Relaxed structures from a DFT study of H at the coincidence interface of Ru(0001) with Ti(0001)

They can include metastable forms and reference structures, such as a clean host or a free molecule. Learned potentials proposed many of the starting structures, and made any amorphous part.

A slab (HRu96Ti52, net moment 14.4 μB), relaxed in r2SCAN with the first 29 atoms held:
149
Lattice="10.8168 0 0 -5.4084 9.3676 0 0 0 32.56" pbc="T T F"
Ti 4.628 0.299 13.322
Ti 7.493 0.902 13.322
Ti -0.381 1.521 13.312
Ti 2.62 2.539 13.312
Ti 5.489 3.175 13.334
Ti 8.312 3.745 13.309
Ti 0.238 4.629 13.312
Ti 3.227 5.357 13.309
Ti 6.235 6.019 13.253
Ti -1.747 6.795 13.334
Ti 1.174 7.487 13.322
Ti 4.145 8.086 13.334
Ti -3.652 8.955 13.309
Ru 4.827 2.066 15.428
Ru 7.557 2.175 15.438
Ru 6.242 4.485 15.444
Ru -3.258 6.792 15.444
Ru -0.456 6.776 15.428
Ru 2.244 6.795 15.438
Ru 4.903 6.78 15.444
Ru -1.915 9.086 15.438
Ru 3.516 9.214 15.428
Ru 2.104 2.04 15.521
Ru -0.555 2.217 15.521
Ru 0.929 4.432 15.521
Ru 3.573 4.399 15.46
Ru -1.849 4.524 15.46
Ru -4.655 9.133 15.46
Ru 0.826 9.141 15.472
Ti -0.005 0.016 6.499
Ti 2.911 0.746 6.516
Ti 5.826 1.449 6.517
Ti 8.74 2.162 6.516
Ti 0.826 2.893 6.512
Ti 3.733 3.613 6.499
Ti 6.654 4.334 6.5
Ti -1.251 5.052 6.5
Ti 1.644 5.774 6.517
Ti 4.569 6.494 6.499
Ti -3.335 7.221 6.499
Ti -0.424 7.946 6.516
Ti 2.484 8.653 6.516
Ti 4.568 0.253 8.683
Ti 7.487 0.974 8.683
Ti -0.406 1.69 8.683
Ti 2.486 2.43 8.683
Ti 5.396 3.139 8.662
Ti 8.313 3.852 8.663
Ti 0.4 4.564 8.683
Ti 3.322 5.3 8.663
Ti 6.235 6.017 8.66
Ti -1.67 6.729 8.662
Ti 1.242 7.455 8.683
Ti 4.163 8.182 8.662
Ti -3.746 8.9 8.663
Ti 2.897 0.754 11.046
Ti 8.753 2.172 11.046
Ti 3.79 3.633 11.024
Ti 6.679 4.321 11.013
Ti -1.296 5.093 11.025
Ti 1.645 5.759 11.046
Ti 4.543 6.481 11.013
Ti -3.335 7.251 11.013
Ti 5.391 9.327 11.025
Ti 5.828 1.466 11.055
Ti 0.826 2.895 11.071
Ti -0.438 7.941 11.055
Ti 2.496 8.645 11.056
Ru 2.17 0.527 17.629
Ru 4.868 0.538 17.597
Ru 7.575 0.572 17.596
Ru 10.273 0.572 17.625
Ru 0.823 2.896 17.649
Ru 3.519 2.876 17.625
Ru 6.208 2.894 17.599
Ru 8.913 2.914 17.631
Ru -0.507 5.242 17.623
Ru 2.202 5.249 17.631
Ru 4.88 5.237 17.607
Ru 7.585 5.241 17.608
Ru -1.868 7.56 17.598
Ru 0.842 7.58 17.596
Ru 3.537 7.603 17.599
Ru 6.23 7.581 17.609
Ru -0.542 2.119 19.727
Ru 2.176 2.102 19.727
Ru 4.879 2.107 19.709
Ru 7.571 2.121 19.715
Ru -1.884 4.469 19.721
Ru 0.831 4.466 19.727
Ru 3.536 4.452 19.719
Ru 6.232 4.457 19.716
Ru -3.234 6.799 19.72
Ru -0.525 6.805 19.711
Ru 2.183 6.806 19.713
Ru 4.879 6.8 19.716
Ru -4.596 9.134 19.721
Ru -1.882 9.127 19.715
Ru 0.821 9.14 19.712
Ru 3.518 9.145 19.71
Ru 2.17 0.552 21.87
Ru 4.873 0.552 21.863
Ru 7.577 0.557 21.861
Ru 10.284 0.555 21.87
Ru 0.82 2.897 21.863
Ru 3.522 2.896 21.868
Ru 6.224 2.899 21.871
Ru 8.929 2.9 21.87
Ru -0.531 5.238 21.869
Ru 2.174 5.238 21.868
Ru 4.875 5.239 21.87
Ru 7.578 5.238 21.878
Ru -1.885 7.577 21.879
Ru 0.821 7.58 21.863
Ru 3.526 7.582 21.87
Ru 6.227 7.58 21.878
Ru -0.535 2.115 24.01
Ru 2.17 2.115 24.015
Ru 4.873 2.114 24.007
Ru 7.576 2.115 24.007
Ru -1.884 4.456 24.011
Ru 0.818 4.457 24.015
Ru 3.521 4.455 24.016
Ru 6.225 4.455 24.011
Ru -3.239 6.799 24.017
Ru -0.531 6.8 24.006
Ru 2.17 6.799 24.008
Ru 4.871 6.799 24.012
Ru -4.594 9.143 24.011
Ru -1.885 9.143 24.007
Ru 0.818 9.141 24.007
Ru 3.519 9.141 24.006
Ru 4.874 0.548 26.052
Ru 10.283 0.549 26.053
Ru 2.167 0.567 26.054
Ru 7.576 0.553 26.051
Ru 0.817 2.895 26.054
Ru 3.522 2.895 26.057
Ru 6.232 2.9 26.053
Ru 8.926 2.902 26.052
Ru -0.523 5.233 26.055
Ru 2.17 5.238 26.057
Ru 4.863 5.232 26.055
Ru 7.577 5.217 26.083
Ru -1.866 7.593 26.083
Ru 0.81 7.584 26.052
Ru 3.525 7.581 26.053
Ru 6.204 7.591 26.083
H -3.237 6.802 27.122
